Relaxed crystal structures

GdCrO3 (Pnma), relaxed in PBE:
{"group": "Pnma", "cell": {"a": 5.571, "b": 7.635, "c": 5.323}, "sites": [["Gd", "4c", 0.0631, 0.25, 0.4841], ["Cr", "4a", 0, 0, 0], ["O", "4c", 0.4707, 0.25, 0.5971], ["O", "8d", 0.202, 0.5501, 0.698]]}

CrTaO4 (I41md), relaxed in PBE:
{"group": "I4_1md", "cell": {"a": 6.643, "c": 6.026}, "sites": [["Cr", "4a", 0, 0, 0], ["Ta", "4a", 0, 0, 0.5104], ["O", "8b", 0, 0.3005, 0.9944], ["O", "8b", 0, 0.3043, 0.4982]]}

CrTa2O6 (P42/mnm), relaxed in PBE:
{"group": "P4_2/mnm", "cell": {"a": 4.77, "c": 9.129}, "sites": [["Cr", "2a", 0, 0, 0], ["Ta", "4e", 0, 0, 0.3339], ["O", "4f", 0.3039, 0.3039, 0], ["O", "8j", 0.2992, 0.2992, 0.3301]]}

CrTiTaO6 (P42nm), relaxed in PBE:
{"group": "P4_2nm", "cell": {"a": 4.674, "c": 9}, "sites": [["Cr", "2a", 0, 0, 0], ["Ti", "2a", 0, 0, 0.3305], ["Ta", "2a", 0, 0, 0.6672], ["O", "4c", 0.304, 0.304, -0.0007], ["O", "4c", 0.3018, 0.3018, 0.3328], ["O", "4c", 0.3053, 0.3053, 0.6686]]}

CrHfTaO6 (P42nm), relaxed in PBE:
{"group": "P4_2nm", "cell": {"a": 4.755, "c": 9.295}, "sites": [["Cr", "2a", 0, 0, 0], ["Hf", "2a", 0, 0, 0.33], ["Ta", "2a", 0, 0, 0.6658], ["O", "4c", 0.301, 0.301, 0.0084], ["O", "4c", 0.3112, 0.3112, 0.3332], ["O", "4c", 0.2999, 0.2999, 0.6619]]}

CrTa2O6 (Immm), relaxed in PBE:
{"group": "Immm", "cell": {"a": 7.675, "b": 7.567, "c": 7.672}, "sites": [["Cr", "2b", 0, 0.5, 0.5], ["Cr", "2d", 0.5, 0, 0.5], ["Ta", "8k", 0.25, 0.25, 0.25], ["O", "8l", 0, 0.3033, 0.182], ["O", "8m", 0.2013, 0, 0.2916], ["O", "8n", 0.3119, 0.1914, 0]]}

Cr3Hf2Ta2O12 (C2/m), relaxed in PBE:
{"group": "I2/m", "cell": {"a": 7.737, "b": 7.721, "c": 7.738, "beta": 90.86}, "sites": [["Cr", "2b", 0, 0.5, 0], ["Cr", "2d", 0.5, 0, 0], ["Cr", "2c", 0.5, 0.5, 0], ["Hf", "4e", 0.25, 0.25, 0.25], ["Ta", "4f", 0.25, 0.25, 0.75], ["O", "8j", 0.9908, 0.3113, 0.1825], ["O", "8j", 0.3117, 0.1825, 0.9926], ["O", "4i", 0.1835, 0, 0.3182], ["O", "4i", 0.1822, 0, 0.6939]]}

CrTa3O6 (P6322), relaxed in PBE:
{"group": "P6_322", "cell": {"a": 5.058, "c": 10.447}, "sites": [["Cr", "2c", "1/3", "2/3", 0.25], ["Ta", "6g", 0.331, 0, 0], ["O", "12i", 0.6478, -0.0171, 0.1261]]}

CrWO4 (C2/m), relaxed in PBE:
{"group": "C2/m", "cell": {"a": 9.371, "b": 5.799, "c": 4.699, "beta": 91.79}, "sites": [["W", "4g", 0, 0.2293, 0], ["Cr", "4i", 0.2579, 0, 0.4916], ["O", "8j", 0.1465, 0.2455, 0.2971], ["O", "4i", 0.1126, 0, 0.7838], ["O", "4i", 0.4046, 0, 0.1929]]}

CrHfTaO6 (Fdd2), relaxed in PBE:
{"group": "Fdd2", "cell": {"a": 5.57, "b": 10.011, "c": 16.726}, "sites": [["Cr", "8a", 0, 0, 0], ["Hf", "8a", 0, 0, 0.3326], ["Ta", "8a", 0, 0, 0.6664], ["O", "16b", 0.0055, 0.2012, 0.9985], ["O", "16b", 0.9967, 0.2125, 0.3351], ["O", "16b", 0.9987, 0.2039, 0.6686]]}
